Relaxed point defects in TaAg3Te4 (P-43m)

Each is one defect in a periodic cell, named by the atoms that it adds and removes. Nearby atoms may have rearranged, and its site needn't be the most stable one. Unless it was free, the lattice is the bulk crystal's, which may come from another functional.

One interstitial H atom (Ag18HTa6Te24, charge +1), loosely relaxed in r2SCAN+rVV10:
49
Lattice="-6.355 -6.355 6.355 -6.355 6.355 6.355 -6.355 0 -12.71" pbc="T T T"
Ag -6.35 -0.097 -9.461
Te -7.914 1.536 -7.916
Ta -12.705 0.032 -6.348
Ag -9.531 -0.012 -6.338
Ta -6.357 -0.003 -6.314
Ag -12.673 3.196 -6.297
Te -7.925 -1.549 -4.752
Te -11.125 1.556 -4.763
Te -4.819 1.582 -4.766
Te -11.302 -4.629 -4.618
Ag -12.705 -0.02 -3.175
Ag -6.384 0.038 -3.144
Te -14.268 1.572 -1.58
Te -7.934 -4.772 -1.531
Te -17.507 -1.456 -1.469
Te -11.147 -1.539 -1.528
Te -4.824 -1.538 -1.548
Te -7.937 1.601 -1.531
Te -11.118 4.776 -1.487
Ag -12.725 -3.176 -0.008
Ag -6.378 -3.148 0.029
Ta -12.721 0.01 0.021
Ag -9.545 0.039 0.027
Ta -6.377 0.029 0.024
Ag -3.223 0.002 0.025
Ta -0.061 0.03 0.039
Ag -12.741 3.178 0.031
Ag -6.352 3.21 0.019
Ag -9.529 -6.321 0.055
Ag -15.885 0.085 0.054
H -16 1.409 1.296
Te -14.293 -1.566 1.573
Te -7.94 -1.53 1.587
Te -1.577 -1.544 1.571
Te -11.18 1.564 1.592
Te -4.801 1.587 1.582
Te -7.902 4.823 1.6
Ag -12.753 0.006 3.201
Ag -6.372 0.032 3.184
Te -7.946 -4.806 4.819
Te -11.156 -1.522 4.807
Te -4.796 -1.527 4.78
Te -7.889 1.62 4.812
Ag -6.388 -3.125 6.295
Ag -9.533 0.057 6.337
Ta -12.711 0.029 6.379
Te -7.933 -1.533 7.9
Te -11.137 1.602 7.925
Ag -12.689 0.052 9.54

One interstitial H atom (Ag18HTa6Te24, charge -1), loosely relaxed in r2SCAN+rVV10:
49
Lattice="-6.355 -6.355 6.355 -6.355 6.355 6.355 -6.355 0 -12.71" pbc="T T T"
Te -7.927 -1.551 -11.131
Ag -6.385 0.036 -9.519
Te -11.154 -1.55 -7.89
Te -7.908 1.616 -7.89
Ag -9.537 0.045 -6.351
Ta -12.721 0.001 -6.328
Ta -6.362 0.039 -6.349
Ag -12.727 3.165 -6.334
Te -11.159 -4.805 -4.808
Te -7.913 -1.525 -4.798
Te -11.179 1.544 -4.759
Te -14.253 -1.537 -4.74
Ag -6.363 0.047 -3.176
Ag -12.698 -0.003 -3.029
Te -11.043 -1.646 -1.663
Te -4.823 -1.546 -1.562
Te -14.332 1.631 -1.626
Te -11.147 4.847 -1.565
Te -7.954 1.543 -1.527
Ag -9.547 -6.308 0.021
Ag -6.37 -3.17 0.022
Ag -12.698 -3.013 -0.017
Ag -15.899 -0.013 -0.033
Ag -9.675 -0.005 -0.004
Ta -6.381 0.001 0.014
Ag -3.196 -0.004 0.008
Ta -0.015 -0.005 0.006
Ag -12.692 3.212 -0.017
Ag -6.377 3.168 0.016
Ta -12.827 0.132 0.119
H -13.844 1.151 1.13
Te -11.176 -4.736 1.55
Te -7.961 -1.541 1.547
Te -14.332 -1.605 1.622
Te -11.082 1.631 1.622
Te -4.809 1.551 1.581
Te -7.939 4.806 1.565
Ag -12.667 -0.027 3.186
Ag -6.377 -0.027 3.186
Te -7.933 -4.796 4.803
Te -11.144 -1.574 4.827
Te -14.249 1.547 4.796
Te -7.933 1.547 4.806
Te -4.82 4.783 4.798
Ag -6.382 -3.169 6.375
Ta -12.712 -0.004 6.368
Ag -9.53 -0.014 6.389
Te -11.153 1.561 7.931
Ag -12.724 -0.001 9.539

One interstitial H atom (Ag18HTa6Te24, atomic moments summing to 0.7 μB), relaxed in r2SCAN+rVV10:
49
Lattice="-6.355 -6.355 6.355 -6.355 6.355 6.355 -6.355 0 -12.71" pbc="T T T"
Te -7.932 -1.544 -11.13
Ag -6.374 0.021 -9.519
Te -11.165 -1.542 -7.892
Te -7.93 1.585 -7.898
Ag -12.726 -3.165 -6.331
Ta -12.728 0.012 -6.327
Ag -9.547 0.025 -6.338
Ta -6.377 0.023 -6.336
Ag -12.725 3.188 -6.334
Te -11.153 -4.795 -4.79
Te -14.281 -1.546 -4.758
Te -7.93 -1.544 -4.778
Te -11.169 1.57 -4.766
Te -4.819 1.59 -4.784
Ag -6.376 0.029 -3.162
Ag -12.697 -0.016 -3.119
Te -11.115 -1.592 -1.593
Te -14.303 1.591 -1.624
Te -4.814 -1.533 -1.548
Te -7.947 1.571 -1.537
Te -11.163 4.826 -1.545
Ag -9.547 -6.321 0.015
Ag -6.37 -3.166 0.009
Ag -12.7 -3.116 -0.018
Ag -15.899 -0.001 -0.016
Ag -9.59 -0.015 -0.014
Ta -6.379 0.016 0.02
Ag -3.191 0.017 0.016
Ta -0.014 0.006 0.012
Ag -12.72 3.194 0.004
Ag -6.373 3.187 0.014
Ta -12.788 0.092 0.078
H -13.836 1.131 1.122
Te -14.296 -1.602 1.59
Te -7.944 -1.547 1.568
Te -11.081 1.598 1.582
Te -4.81 1.573 1.579
Te -7.936 4.813 1.569
Ag -12.679 -0.003 3.185
Ag -6.374 0.003 3.19
Te -7.926 -4.783 4.81
Te -11.148 -1.559 4.819
Te -14.267 1.558 4.79
Te -7.929 1.567 4.816
Te -4.815 4.797 4.798
Ta -12.719 0.006 6.366
Ag -9.538 0.003 6.379
Te -11.16 1.57 7.924
Ag -12.724 0.011 9.54
